Relaxed crystal structures

Pb2GeF6 (P31m), relaxed in r2SCAN:
{"group": "P31m", "cell": {"a": 6.52, "c": 3.92}, "sites": [["Pb", "2b", "1/3", "2/3", 0], ["Ge", "1a", 0, 0, 0.4192], ["F", "3c", 0.234, 0, 0.1298], ["F", "3c", 0.555, 0, 0.6346]]}

PbF2 (Pmn21), relaxed in r2SCAN:
{"group": "Pmn2_1", "cell": {"a": 3.794, "b": 6.526, "c": 3.857}, "sites": [["Pb", "2a", 0, 0.2581, 0.96], ["F", "2a", 0, 0.4961, 0.4315], ["F", "2a", 0, 0.8533, 0.8693]]}

Pb2(BF4)F3 (P31m), relaxed in r2SCAN:
{"group": "P31m", "cell": {"a": 6.506, "c": 4.115}, "sites": [["Pb", "2b", "1/3", "2/3", 0], ["B", "1a", 0, 0, -0.0006], ["F", "1a", 0, 0, 0.6717], ["F", "3c", 0.2045, 0, 0.1197], ["F", "3c", 0.5329, 0, 0.6765]]}
